Relaxed structures from a DFT study of the reaction Cu* + BCl3(g) → [1 B in Cu's place, with 2 Cl adsorbed]* + CuCl(g) at a top Cu atom (originally bonded to 1 O) on bare Cu2O(111)

They can include metastable forms and reference structures, such as a clean host or a free molecule. Learned potentials proposed many of the starting structures, and made any amorphous part.

A slab (BCl2Cu63O32), relaxed in r2SCAN+rVV10 with the first 48 atoms held:
98
Lattice="11.9648 0 0 -5.9824 10.3618 0 0 0 27.5" pbc="T T F"
O 3.5 1.739 6
O 9.482 1.739 6
O 0.509 6.92 6
O 6.491 6.92 6
Cu -1.04 2.603 6.627
Cu 4.942 2.603 6.627
Cu -4.031 7.784 6.627
Cu 1.951 7.784 6.627
Cu 3.378 0.077 6.687
Cu 9.361 0.077 6.687
Cu 2.124 2.662 6.716
Cu 8.107 2.662 6.716
Cu 0.387 5.258 6.687
Cu 6.369 5.258 6.687
Cu -0.867 7.843 6.716
Cu 5.116 7.843 6.716
O 0.505 3.472 7.111
O 6.487 3.472 7.111
O -2.486 8.653 7.111
O 3.496 8.653 7.111
Cu -2.011 4.684 7.224
Cu 3.971 4.684 7.224
Cu -5.002 9.865 7.224
Cu 0.98 9.865 7.224
O -0.15 0.395 8.472
O 5.833 0.395 8.472
O -3.141 5.576 8.472
O 2.841 5.576 8.472
Cu 0.05 3.676 8.914
Cu 6.032 3.676 8.914
Cu -2.941 8.857 8.914
Cu 3.041 8.857 8.914
Cu 1.334 1.229 9.211
Cu 4.325 1.218 9.158
Cu 7.316 1.229 9.211
Cu 10.307 1.218 9.158
Cu -1.658 6.41 9.211
Cu 1.334 6.399 9.158
Cu 4.325 6.41 9.211
Cu 7.316 6.399 9.158
Cu 2.772 3.872 9.252
Cu 8.754 3.872 9.252
Cu -0.219 9.053 9.252
Cu 5.763 9.053 9.252
O 2.842 2.11 9.836
O 8.824 2.11 9.836
O -0.149 7.291 9.836
O 5.833 7.291 9.836
O -0.181 3.816 10.735
O 5.623 3.904 10.703
O 2.75 8.936 10.729
O -3.305 8.992 10.711
Cu 4.218 10.016 11.137
Cu -3.253 7.261 11.349
Cu -1.701 4.635 11.392
Cu 7.158 4.669 11.424
Cu -1.784 9.822 11.391
Cu 1.293 9.834 11.438
Cu -4.768 9.889 11.413
Cu -0.181 2.115 11.498
Cu 5.663 2.218 11.482
Cu 1.296 4.672 11.474
Cu 2.77 7.221 11.485
Cu 4.223 4.748 11.603
Cu 2.764 1.902 11.662
Cu 8.692 2.194 11.68
Cu 5.418 7.169 11.722
Cu -0.085 7.426 11.675
O 5.731 0.384 11.897
O 8.744 5.52 11.95
O 11.689 0.367 12.08
O 2.704 5.542 12.219
Cu 4.929 9.519 13.339
O 2.715 1.717 13.466
O 8.606 2.281 13.517
Cu 5.744 5.445 13.512
O -0.043 7.528 13.522
Cu 1.294 2.902 13.646
Cu 4.356 2.991 13.632
Cu 6.752 7.798 13.557
Cu -1.825 8.028 13.63
Cu -3.385 10.27 13.633
Cu 8.791 0.46 13.733
Cu 5.753 0.86 13.666
Cu -1.732 3.137 13.664
Cu 6.833 3.167 13.667
Cu 8.221 5.374 13.716
Cu -0.13 5.687 13.678
Cu 1.617 8.363 13.711
Cu 4.277 7.308 13.841
O -3.538 8.496 13.942
O -0.154 3.928 14.019
O 3.246 9.101 14.15
O 3.067 3.976 14.815
B 3.056 5.234 14.935
O 3.024 6.482 15.112
Cl 5.723 1.777 15.537
Cl 7.076 5.029 15.465

A slab (BCl2Cu63O32), relaxed in r2SCAN+rVV10 with the first 48 atoms held:
98
Lattice="11.9648 0 0 -5.9824 10.3618 0 0 0 27.5" pbc="T T F"
O 3.5 1.739 6
O 9.482 1.739 6
O 0.509 6.92 6
O 6.491 6.92 6
Cu -1.04 2.603 6.627
Cu 4.942 2.603 6.627
Cu -4.031 7.784 6.627
Cu 1.951 7.784 6.627
Cu 3.378 0.077 6.687
Cu 9.361 0.077 6.687
Cu 2.124 2.662 6.716
Cu 8.107 2.662 6.716
Cu 0.387 5.258 6.687
Cu 6.369 5.258 6.687
Cu -0.867 7.843 6.716
Cu 5.116 7.843 6.716
O 0.505 3.472 7.111
O 6.487 3.472 7.111
O -2.486 8.653 7.111
O 3.496 8.653 7.111
Cu -2.011 4.684 7.224
Cu 3.971 4.684 7.224
Cu -5.002 9.865 7.224
Cu 0.98 9.865 7.224
O -0.15 0.395 8.472
O 5.833 0.395 8.472
O -3.141 5.576 8.472
O 2.841 5.576 8.472
Cu 0.05 3.676 8.914
Cu 6.032 3.676 8.914
Cu -2.941 8.857 8.914
Cu 3.041 8.857 8.914
Cu 1.334 1.229 9.211
Cu 4.325 1.218 9.158
Cu 7.316 1.229 9.211
Cu 10.307 1.218 9.158
Cu -1.658 6.41 9.211
Cu 1.334 6.399 9.158
Cu 4.325 6.41 9.211
Cu 7.316 6.399 9.158
Cu 2.772 3.872 9.252
Cu 8.754 3.872 9.252
Cu -0.219 9.053 9.252
Cu 5.763 9.053 9.252
O 2.842 2.11 9.836
O 8.824 2.11 9.836
O -0.149 7.291 9.836
O 5.833 7.291 9.836
O -0.146 3.856 10.739
O 5.635 3.88 10.708
O 2.759 8.937 10.723
O -3.333 8.996 10.713
Cu 4.178 10.058 11.18
Cu -1.67 4.671 11.383
Cu 7.17 4.666 11.404
Cu -3.274 7.263 11.352
Cu -1.8 9.814 11.388
Cu 1.299 9.85 11.412
Cu -4.806 9.902 11.409
Cu -0.158 2.168 11.519
Cu 5.668 2.195 11.489
Cu 1.333 4.708 11.477
Cu 2.817 7.217 11.463
Cu 4.245 4.726 11.618
Cu 2.727 1.887 11.654
Cu 8.692 2.151 11.679
Cu 5.538 7.107 11.745
Cu -0.044 7.412 11.674
O 5.724 0.361 11.897
O 8.756 5.515 11.939
O 11.656 0.427 12.074
O 2.75 5.556 12.241
Cu 5.245 9.259 13.179
O 2.655 1.698 13.453
O 8.616 2.201 13.518
Cu 5.806 5.359 13.526
O 0.035 7.554 13.522
Cu 4.32 2.968 13.642
Cu 6.957 7.616 13.583
Cu -1.741 8.065 13.648
Cu 1.716 8.354 13.634
Cu 8.914 0.389 13.654
Cu 5.641 0.816 13.669
Cu 1.259 2.919 13.662
Cu -1.755 3.125 13.668
Cu 6.824 3.061 13.658
Cu 8.29 5.252 13.708
Cu -0.11 5.716 13.674
Cu -3.384 10.251 13.663
Cu 4.401 7.247 13.904
O -0.195 3.957 14.017
O -3.444 8.487 14.048
O 3.396 9.029 13.952
O 2.918 3.937 14.773
B 3.051 5.184 14.938
O 3.183 6.416 15.167
Cl 7.162 4.806 15.452
Cl 5.528 1.687 15.557

A slab (BCl2Cu63O32), relaxed in r2SCAN+rVV10 with the first 48 atoms held:
98
Lattice="11.9648 0 0 -5.9824 10.3618 0 0 0 27.5" pbc="T T F"
O 3.5 1.739 6
O 9.482 1.739 6
O 0.509 6.92 6
O 6.491 6.92 6
Cu -1.04 2.603 6.627
Cu 4.942 2.603 6.627
Cu -4.031 7.784 6.627
Cu 1.951 7.784 6.627
Cu 3.378 0.077 6.687
Cu 9.361 0.077 6.687
Cu 2.124 2.662 6.716
Cu 8.107 2.662 6.716
Cu 0.387 5.258 6.687
Cu 6.369 5.258 6.687
Cu -0.867 7.843 6.716
Cu 5.116 7.843 6.716
O 0.505 3.472 7.111
O 6.487 3.472 7.111
O -2.486 8.653 7.111
O 3.496 8.653 7.111
Cu -2.011 4.684 7.224
Cu 3.971 4.684 7.224
Cu -5.002 9.865 7.224
Cu 0.98 9.865 7.224
O -0.15 0.395 8.472
O 5.833 0.395 8.472
O -3.141 5.576 8.472
O 2.841 5.576 8.472
Cu 0.05 3.676 8.914
Cu 6.032 3.676 8.914
Cu -2.941 8.857 8.914
Cu 3.041 8.857 8.914
Cu 1.334 1.229 9.211
Cu 4.325 1.218 9.158
Cu 7.316 1.229 9.211
Cu 10.307 1.218 9.158
Cu -1.658 6.41 9.211
Cu 1.334 6.399 9.158
Cu 4.325 6.41 9.211
Cu 7.316 6.399 9.158
Cu 2.772 3.872 9.252
Cu 8.754 3.872 9.252
Cu -0.219 9.053 9.252
Cu 5.763 9.053 9.252
O 2.842 2.11 9.836
O 8.824 2.11 9.836
O -0.149 7.291 9.836
O 5.833 7.291 9.836
O -0.145 3.824 10.744
O 5.626 3.85 10.721
O 2.712 8.885 10.724
O -3.299 9.03 10.723
Cu 4.155 9.994 11.14
Cu -3.242 7.285 11.332
Cu 5.745 2.15 11.436
Cu -1.664 4.664 11.365
Cu 7.176 4.659 11.368
Cu 1.271 9.808 11.431
Cu -4.802 9.888 11.423
Cu -1.777 9.852 11.418
Cu -0.242 2.109 11.48
Cu 1.346 4.656 11.511
Cu 2.787 7.177 11.504
Cu 2.64 1.861 11.648
Cu 4.256 4.789 11.562
Cu 8.686 2.078 11.674
Cu 5.462 7.206 11.724
Cu -0.081 7.407 11.673
O 8.759 5.528 11.896
O 5.746 0.377 11.983
O 11.626 0.357 12.058
O 2.755 5.515 12.287
Cu 5.006 9.354 13.262
O 2.458 1.67 13.448
Cu 5.894 5.48 13.431
O 8.575 2.073 13.509
Cu 6.875 3.1 13.524
O -0.029 7.513 13.519
Cu 6.861 7.76 13.55
Cu 8.82 0.272 13.734
Cu 1.102 2.912 13.661
Cu 10.118 3.067 13.689
Cu 8.327 5.226 13.678
Cu -0.202 5.685 13.681
Cu -1.799 8.021 13.659
Cu 1.645 8.289 13.702
Cu -3.492 10.227 13.716
Cu 5.827 0.74 13.783
Cu 4.346 7.195 13.876
O -0.325 3.943 14.063
O -3.486 8.465 14.086
O 3.304 8.922 14.156
Cu 3.896 2.028 14.654
O 2.913 3.678 15.226
B 3.243 4.894 15.216
Cl 7.038 4.631 15.311
O 3.562 6.11 15.258
Cl 5.644 1.342 15.805

A slab (BCl2Cu63O32), relaxed in r2SCAN+rVV10 with the first 48 atoms held:
98
Lattice="11.9648 0 0 -5.9824 10.3618 0 0 0 27.5" pbc="T T F"
O 3.5 1.739 6
O 9.482 1.739 6
O 0.509 6.92 6
O 6.491 6.92 6
Cu -1.04 2.603 6.627
Cu 4.942 2.603 6.627
Cu -4.031 7.784 6.627
Cu 1.951 7.784 6.627
Cu 3.378 0.077 6.687
Cu 9.361 0.077 6.687
Cu 2.124 2.662 6.716
Cu 8.107 2.662 6.716
Cu 0.387 5.258 6.687
Cu 6.369 5.258 6.687
Cu -0.867 7.843 6.716
Cu 5.116 7.843 6.716
O 0.505 3.472 7.111
O 6.487 3.472 7.111
O -2.486 8.653 7.111
O 3.496 8.653 7.111
Cu -2.011 4.684 7.224
Cu 3.971 4.684 7.224
Cu -5.002 9.865 7.224
Cu 0.98 9.865 7.224
O -0.15 0.395 8.472
O 5.833 0.395 8.472
O -3.141 5.576 8.472
O 2.841 5.576 8.472
Cu 0.05 3.676 8.914
Cu 6.032 3.676 8.914
Cu -2.941 8.857 8.914
Cu 3.041 8.857 8.914
Cu 1.334 1.229 9.211
Cu 4.325 1.218 9.158
Cu 7.316 1.229 9.211
Cu 10.307 1.218 9.158
Cu -1.658 6.41 9.211
Cu 1.334 6.399 9.158
Cu 4.325 6.41 9.211
Cu 7.316 6.399 9.158
Cu 2.772 3.872 9.252
Cu 8.754 3.872 9.252
Cu -0.219 9.053 9.252
Cu 5.763 9.053 9.252
O 2.842 2.11 9.836
O 8.824 2.11 9.836
O -0.149 7.291 9.836
O 5.833 7.291 9.836
O -0.153 3.816 10.746
O 5.622 3.852 10.72
O 2.709 8.889 10.723
O -3.304 9.039 10.721
Cu 4.154 9.996 11.146
Cu -3.24 7.295 11.332
Cu 5.738 2.155 11.439
Cu -1.667 4.672 11.366
Cu 7.171 4.665 11.362
Cu 1.272 9.818 11.438
Cu -4.813 9.885 11.422
Cu -1.783 9.86 11.424
Cu -0.221 2.11 11.499
Cu 1.334 4.638 11.522
Cu 2.771 7.178 11.499
Cu 2.636 1.871 11.644
Cu 4.247 4.789 11.559
Cu 8.682 2.08 11.673
Cu 5.45 7.211 11.723
Cu -0.107 7.409 11.673
O 8.754 5.535 11.888
O 5.741 0.384 11.988
O 11.621 0.361 12.073
O 2.741 5.511 12.279
Cu 4.997 9.349 13.27
O 2.468 1.692 13.446
Cu 5.883 5.489 13.426
O 8.573 2.079 13.508
Cu 6.881 3.119 13.513
O -0.068 7.519 13.518
Cu 6.853 7.758 13.549
Cu 8.801 0.271 13.718
Cu 1.089 2.925 13.652
Cu 10.12 3.07 13.686
Cu 8.323 5.255 13.673
Cu -0.225 5.689 13.688
Cu -1.835 8.037 13.668
Cu 1.606 8.298 13.699
Cu -3.506 10.247 13.711
Cu 5.853 0.741 13.79
Cu 4.323 7.194 13.867
O -0.332 3.951 14.093
O -3.516 8.494 14.112
O 3.271 8.921 14.145
Cu 3.914 2.065 14.639
O 2.867 3.693 15.17
B 3.176 4.917 15.179
O 3.471 6.137 15.239
Cl 7.037 4.646 15.305
Cl 5.643 1.365 15.804

A slab (BCl2Cu63O32), relaxed in r2SCAN+rVV10 with the first 48 atoms held:
98
Lattice="11.9648 0 0 -5.9824 10.3618 0 0 0 27.5" pbc="T T F"
O 3.5 1.739 6
O 9.482 1.739 6
O 0.509 6.92 6
O 6.491 6.92 6
Cu -1.04 2.603 6.627
Cu 4.942 2.603 6.627
Cu -4.031 7.784 6.627
Cu 1.951 7.784 6.627
Cu 3.378 0.077 6.687
Cu 9.361 0.077 6.687
Cu 2.124 2.662 6.716
Cu 8.107 2.662 6.716
Cu 0.387 5.258 6.687
Cu 6.369 5.258 6.687
Cu -0.867 7.843 6.716
Cu 5.116 7.843 6.716
O 0.505 3.472 7.111
O 6.487 3.472 7.111
O -2.486 8.653 7.111
O 3.496 8.653 7.111
Cu -2.011 4.684 7.224
Cu 3.971 4.684 7.224
Cu -5.002 9.865 7.224
Cu 0.98 9.865 7.224
O -0.15 0.395 8.472
O 5.833 0.395 8.472
O -3.141 5.576 8.472
O 2.841 5.576 8.472
Cu 0.05 3.676 8.914
Cu 6.032 3.676 8.914
Cu -2.941 8.857 8.914
Cu 3.041 8.857 8.914
Cu 1.334 1.229 9.211
Cu 4.325 1.218 9.158
Cu 7.316 1.229 9.211
Cu 10.307 1.218 9.158
Cu -1.658 6.41 9.211
Cu 1.334 6.399 9.158
Cu 4.325 6.41 9.211
Cu 7.316 6.399 9.158
Cu 2.772 3.872 9.252
Cu 8.754 3.872 9.252
Cu -0.219 9.053 9.252
Cu 5.763 9.053 9.252
O 2.842 2.11 9.836
O 8.824 2.11 9.836
O -0.149 7.291 9.836
O 5.833 7.291 9.836
O 5.587 3.941 10.637
O -0.32 3.908 10.715
O -3.212 9.004 10.728
O 2.671 9.058 10.718
Cu -0.213 2.143 11.281
Cu 5.666 2.201 11.308
Cu 7.144 4.731 11.305
Cu 4.242 9.85 11.321
Cu -3.266 7.297 11.441
Cu -4.691 9.886 11.408
Cu -1.754 9.92 11.405
Cu -1.805 4.734 11.478
Cu 1.125 4.747 11.538
Cu 1.221 9.943 11.481
Cu 2.627 7.399 11.562
Cu 8.524 2.241 11.664
Cu 2.598 2.26 11.668
Cu -0.14 7.245 11.671
Cu 5.617 7.369 11.673
O 11.731 0.396 11.927
O 5.688 0.493 12.046
Cu 4.615 4.542 12.131
O 8.613 5.567 12.086
O 2.649 5.624 12.219
Cu 10.671 1.089 13.341
O 2.369 2.312 13.492
O 8.027 2.493 13.45
Cu 6.379 3.475 13.515
B 3.233 5.405 13.458
O -0.2 7.284 13.507
O 5.531 7.498 13.492
Cu 2.589 0.49 13.629
Cu 7.167 8.292 13.631
Cu -1.764 8.223 13.659
Cu 4.065 8.57 13.747
Cu 5.306 1.071 13.763
Cu 0.685 2.978 13.795
Cu -0.459 5.486 13.791
Cu 7.902 5.572 13.799
Cu 1.289 8.339 13.759
Cu 8.329 0.724 13.852
Cu 9.666 3.181 13.916
Cu 3.962 3.361 14.064
O -3.259 9.114 14.06
Cu 5.265 5.564 14.258
O 2.599 9.403 14.382
O -0.741 3.846 14.472
O 3.199 5.937 14.631
Cl 4.894 1.93 15.651
Cl 7.018 5.491 15.72

A slab (BCl2Cu63O32), relaxed in r2SCAN+rVV10 with the first 48 atoms held:
98
Lattice="11.9648 0 0 -5.9824 10.3618 0 0 0 27.5" pbc="T T F"
O 3.5 1.739 6
O 9.482 1.739 6
O 0.509 6.92 6
O 6.491 6.92 6
Cu -1.04 2.603 6.627
Cu 4.942 2.603 6.627
Cu -4.031 7.784 6.627
Cu 1.951 7.784 6.627
Cu 3.378 0.077 6.687
Cu 9.361 0.077 6.687
Cu 2.124 2.662 6.716
Cu 8.107 2.662 6.716
Cu 0.387 5.258 6.687
Cu 6.369 5.258 6.687
Cu -0.867 7.843 6.716
Cu 5.116 7.843 6.716
O 0.505 3.472 7.111
O 6.487 3.472 7.111
O -2.486 8.653 7.111
O 3.496 8.653 7.111
Cu -2.011 4.684 7.224
Cu 3.971 4.684 7.224
Cu -5.002 9.865 7.224
Cu 0.98 9.865 7.224
O -0.15 0.395 8.472
O 5.833 0.395 8.472
O -3.141 5.576 8.472
O 2.841 5.576 8.472
Cu 0.05 3.676 8.914
Cu 6.032 3.676 8.914
Cu -2.941 8.857 8.914
Cu 3.041 8.857 8.914
Cu 1.334 1.229 9.211
Cu 4.325 1.218 9.158
Cu 7.316 1.229 9.211
Cu 10.307 1.218 9.158
Cu -1.658 6.41 9.211
Cu 1.334 6.399 9.158
Cu 4.325 6.41 9.211
Cu 7.316 6.399 9.158
Cu 2.772 3.872 9.252
Cu 8.754 3.872 9.252
Cu -0.219 9.053 9.252
Cu 5.763 9.053 9.252
O 2.842 2.11 9.836
O 8.824 2.11 9.836
O -0.149 7.291 9.836
O 5.833 7.291 9.836
O -0.301 3.867 10.728
O 5.794 3.941 10.737
O 2.672 8.921 10.729
O -3.321 9.007 10.709
Cu -0.237 2.092 11.256
Cu 5.693 2.198 11.346
Cu 4.314 4.847 11.348
Cu 1.188 4.754 11.353
Cu 7.289 4.799 11.428
Cu -3.206 7.308 11.436
Cu 4.174 9.809 11.359
Cu -4.809 9.866 11.382
Cu -1.824 9.888 11.359
Cu 1.225 9.888 11.39
Cu -1.754 4.715 11.478
Cu 2.801 7.239 11.543
Cu 8.446 2.226 11.634
Cu 2.8 2.199 11.68
Cu 5.548 7.297 11.691
Cu -0.332 7.47 11.667
O 5.669 0.439 11.916
O 11.631 0.371 11.983
O 2.727 5.446 12.219
O -3.181 5.618 12.189
O 8.001 2.231 13.428
O 2.746 2.311 13.511
O -0.457 7.701 13.507
Cu 6.811 8.1 13.521
Cu 4.346 8.249 13.486
Cu -0.573 1.225 13.613
B 2.809 5.02 13.591
Cu 2.482 0.503 13.693
Cu 8.572 0.463 13.708
Cu 5.622 0.702 13.741
Cu 5.437 6.117 13.734
Cu -2.154 8.409 13.687
Cu 7.923 5.792 13.837
Cu 0.419 6.118 13.814
Cu 1.21 8.526 13.751
Cu 9.641 2.799 14.06
Cu 1.043 2.917 14.062
O 4.038 4.793 14.103
O -3.752 9.135 14.104
O 1.625 4.809 14.245
O 2.871 9.107 14.166
Cu 4.534 2.945 14.331
Cu 7.078 3.52 14.414
O -0.659 2.67 14.741
Cl 5.457 1.465 15.712
Cl 6.867 5.286 15.681

A slab (BCl2Cu63O32, net moment 2 μB), relaxed in r2SCAN+rVV10 with the first 48 atoms held:
98
Lattice="11.9648 0 0 -5.9824 10.3618 0 0 0 27.5" pbc="T T F"
O 3.5 1.739 6
O 9.482 1.739 6
O 0.509 6.92 6
O 6.491 6.92 6
Cu -1.04 2.603 6.627
Cu 4.942 2.603 6.627
Cu -4.031 7.784 6.627
Cu 1.951 7.784 6.627
Cu 3.378 0.077 6.687
Cu 9.361 0.077 6.687
Cu 2.124 2.662 6.716
Cu 8.107 2.662 6.716
Cu 0.387 5.258 6.687
Cu 6.369 5.258 6.687
Cu -0.867 7.843 6.716
Cu 5.116 7.843 6.716
O 0.505 3.472 7.111
O 6.487 3.472 7.111
O -2.486 8.653 7.111
O 3.496 8.653 7.111
Cu -2.011 4.684 7.224
Cu 3.971 4.684 7.224
Cu -5.002 9.865 7.224
Cu 0.98 9.865 7.224
O -0.15 0.395 8.472
O 5.833 0.395 8.472
O -3.141 5.576 8.472
O 2.841 5.576 8.472
Cu 0.05 3.676 8.914
Cu 6.032 3.676 8.914
Cu -2.941 8.857 8.914
Cu 3.041 8.857 8.914
Cu 1.334 1.229 9.211
Cu 4.325 1.218 9.158
Cu 7.316 1.229 9.211
Cu 10.307 1.218 9.158
Cu -1.658 6.41 9.211
Cu 1.334 6.399 9.158
Cu 4.325 6.41 9.211
Cu 7.316 6.399 9.158
Cu 2.772 3.872 9.252
Cu 8.754 3.872 9.252
Cu -0.219 9.053 9.252
Cu 5.763 9.053 9.252
O 2.842 2.11 9.836
O 8.824 2.11 9.836
O -0.149 7.291 9.836
O 5.833 7.291 9.836
O -0.291 3.869 10.731
O 5.795 3.945 10.735
O 2.658 8.917 10.725
O -3.29 9.007 10.716
Cu -0.26 2.104 11.282
Cu 4.177 9.784 11.344
Cu 5.698 2.206 11.35
Cu 1.2 4.752 11.362
Cu 4.319 4.844 11.366
Cu 7.293 4.793 11.427
Cu -3.209 7.302 11.429
Cu -4.796 9.829 11.382
Cu -1.81 9.909 11.374
Cu 1.222 9.9 11.391
Cu -1.745 4.714 11.484
Cu 2.793 7.238 11.548
Cu 8.503 2.266 11.642
Cu 2.841 2.2 11.676
Cu 5.549 7.29 11.697
Cu -0.343 7.442 11.671
O 11.64 0.358 11.931
O 5.679 0.458 11.94
O 2.737 5.447 12.231
O -3.181 5.614 12.184
O 8.089 2.286 13.437
O 2.84 2.297 13.501
O -0.481 7.648 13.511
Cu 6.788 8.123 13.526
Cu 4.314 8.269 13.476
Cu -0.427 1.111 13.63
B 2.813 5.018 13.606
Cu 2.518 0.498 13.686
Cu 8.481 0.47 13.687
Cu -2.155 8.39 13.701
Cu 1.177 8.498 13.713
Cu 5.704 0.731 13.768
Cu 7.912 5.816 13.823
Cu 0.38 6.051 13.794
Cu 5.419 6.149 13.761
Cu 9.764 2.682 14.097
Cu 1.126 2.859 14.119
O 4.04 4.818 14.131
O -3.748 9.135 14.091
O 2.819 9.119 14.139
O 1.626 4.775 14.237
Cu 4.577 2.981 14.398
Cu 7.12 3.532 14.453
O -0.551 2.522 14.809
Cl 5.562 1.518 15.735
Cl 6.89 5.326 15.683

A slab (BCl2Cu63O32), relaxed in r2SCAN+rVV10 with the first 48 atoms held:
98
Lattice="11.9648 0 0 -5.9824 10.3618 0 0 0 27.5" pbc="T T F"
O 3.5 1.739 6
O 9.482 1.739 6
O 0.509 6.92 6
O 6.491 6.92 6
Cu -1.04 2.603 6.627
Cu 4.942 2.603 6.627
Cu -4.031 7.784 6.627
Cu 1.951 7.784 6.627
Cu 3.378 0.077 6.687
Cu 9.361 0.077 6.687
Cu 2.124 2.662 6.716
Cu 8.107 2.662 6.716
Cu 0.387 5.258 6.687
Cu 6.369 5.258 6.687
Cu -0.867 7.843 6.716
Cu 5.116 7.843 6.716
O 0.505 3.472 7.111
O 6.487 3.472 7.111
O -2.486 8.653 7.111
O 3.496 8.653 7.111
Cu -2.011 4.684 7.224
Cu 3.971 4.684 7.224
Cu -5.002 9.865 7.224
Cu 0.98 9.865 7.224
O -0.15 0.395 8.472
O 5.833 0.395 8.472
O -3.141 5.576 8.472
O 2.841 5.576 8.472
Cu 0.05 3.676 8.914
Cu 6.032 3.676 8.914
Cu -2.941 8.857 8.914
Cu 3.041 8.857 8.914
Cu 1.334 1.229 9.211
Cu 4.325 1.218 9.158
Cu 7.316 1.229 9.211
Cu 10.307 1.218 9.158
Cu -1.658 6.41 9.211
Cu 1.334 6.399 9.158
Cu 4.325 6.41 9.211
Cu 7.316 6.399 9.158
Cu 2.772 3.872 9.252
Cu 8.754 3.872 9.252
Cu -0.219 9.053 9.252
Cu 5.763 9.053 9.252
O 2.842 2.11 9.836
O 8.824 2.11 9.836
O -0.149 7.291 9.836
O 5.833 7.291 9.836
O 5.732 3.82 10.74
O -0.224 3.957 10.716
O -3.296 8.952 10.726
O 2.716 9.082 10.719
Cu 4.3 9.942 11.179
Cu 4.243 4.719 11.337
Cu -3.229 7.189 11.296
Cu 5.667 2.103 11.429
Cu -0.223 2.219 11.379
Cu -1.762 4.74 11.405
Cu 7.188 4.744 11.416
Cu 2.794 7.351 11.377
Cu -4.768 9.865 11.41
Cu 1.247 4.776 11.52
Cu -1.832 9.835 11.453
Cu 1.26 9.935 11.507
Cu 8.555 2.276 11.643
Cu 2.645 1.894 11.661
Cu 5.604 7.379 11.726
Cu -0.052 7.477 11.668
O -0.243 0.483 12.005
O 5.656 0.36 12.069
O 8.697 5.527 12.115
O 2.802 5.625 12.182
O 8.372 2.504 13.45
O 2.45 1.726 13.495
O 0.018 7.656 13.505
Cu 4.808 10.243 13.532
Cu 1.013 2.897 13.616
Cu 10.071 3.23 13.624
B 3.229 5.754 13.576
Cu 6.686 8.371 13.607
Cu 3.733 3.083 13.7
Cu -0.166 5.807 13.667
Cu 5.851 6.018 13.712
Cu -3.566 6.609 13.734
Cu 4.331 7.907 13.716
Cu -3.443 10.26 13.725
Cu 8.523 0.701 13.782
Cu 5.364 0.84 13.836
Cu -1.707 8.268 13.771
Cu 1.721 8.47 13.797
O -0.327 4.041 14.004
O 4.173 4.854 13.999
O 2.763 6.776 14.307
O -3.464 8.515 14.295
O 3.243 9.475 14.344
Cu 6.781 2.8 14.478
Cl 7.328 5.019 15.123
Cl 5.211 1.838 15.716

A slab (BCl2Cu63O32, net moment 2 μB), relaxed in r2SCAN+rVV10 with the first 48 atoms held:
98
Lattice="11.9648 0 0 -5.9824 10.3618 0 0 0 27.5" pbc="T T F"
O 3.5 1.739 6
O 9.482 1.739 6
O 0.509 6.92 6
O 6.491 6.92 6
Cu -1.04 2.603 6.627
Cu 4.942 2.603 6.627
Cu -4.031 7.784 6.627
Cu 1.951 7.784 6.627
Cu 3.378 0.077 6.687
Cu 9.361 0.077 6.687
Cu 2.124 2.662 6.716
Cu 8.107 2.662 6.716
Cu 0.387 5.258 6.687
Cu 6.369 5.258 6.687
Cu -0.867 7.843 6.716
Cu 5.116 7.843 6.716
O 0.505 3.472 7.111
O 6.487 3.472 7.111
O -2.486 8.653 7.111
O 3.496 8.653 7.111
Cu -2.011 4.684 7.224
Cu 3.971 4.684 7.224
Cu -5.002 9.865 7.224
Cu 0.98 9.865 7.224
O -0.15 0.395 8.472
O 5.833 0.395 8.472
O -3.141 5.576 8.472
O 2.841 5.576 8.472
Cu 0.05 3.676 8.914
Cu 6.032 3.676 8.914
Cu -2.941 8.857 8.914
Cu 3.041 8.857 8.914
Cu 1.334 1.229 9.211
Cu 4.325 1.218 9.158
Cu 7.316 1.229 9.211
Cu 10.307 1.218 9.158
Cu -1.658 6.41 9.211
Cu 1.334 6.399 9.158
Cu 4.325 6.41 9.211
Cu 7.316 6.399 9.158
Cu 2.772 3.872 9.252
Cu 8.754 3.872 9.252
Cu -0.219 9.053 9.252
Cu 5.763 9.053 9.252
O 2.842 2.11 9.836
O 8.824 2.11 9.836
O -0.149 7.291 9.836
O 5.833 7.291 9.836
O 5.722 3.811 10.739
O -0.223 3.949 10.718
O -3.274 8.953 10.732
O 2.706 9.076 10.72
Cu 4.287 9.945 11.172
Cu 4.233 4.713 11.335
Cu -3.245 7.192 11.297
Cu 5.68 2.091 11.425
Cu -0.221 2.208 11.374
Cu -1.759 4.732 11.414
Cu 7.179 4.743 11.398
Cu 2.791 7.348 11.387
Cu -4.759 9.855 11.404
Cu 1.258 4.757 11.516
Cu -1.793 9.821 11.452
Cu 1.258 9.931 11.516
Cu 8.542 2.27 11.642
Cu 2.636 1.895 11.66
Cu 5.62 7.337 11.73
Cu -0.048 7.471 11.668
O -0.241 0.467 11.99
O 5.671 0.366 12.111
O 8.688 5.525 12.098
O 2.798 5.625 12.193
O 8.341 2.484 13.45
O 2.441 1.702 13.495
O 0.058 7.626 13.505
Cu 4.843 10.186 13.517
Cu 1.006 2.875 13.64
Cu 10.028 3.227 13.636
B 3.246 5.737 13.581
Cu 6.721 8.342 13.589
Cu 3.695 3.077 13.686
Cu -0.173 5.78 13.653
Cu 5.884 5.969 13.716
Cu -3.534 6.572 13.741
Cu 4.374 7.862 13.744
Cu -3.413 10.241 13.741
Cu 8.591 0.703 13.818
Cu -1.663 8.245 13.78
Cu 1.761 8.438 13.808
Cu 5.329 0.853 13.867
O -0.352 4.016 13.987
O 4.196 4.829 13.98
O 2.794 6.754 14.328
O -3.424 8.485 14.273
O 3.271 9.457 14.353
Cu 6.816 2.766 14.563
Cl 7.383 4.986 15.129
Cl 5.228 1.822 15.768
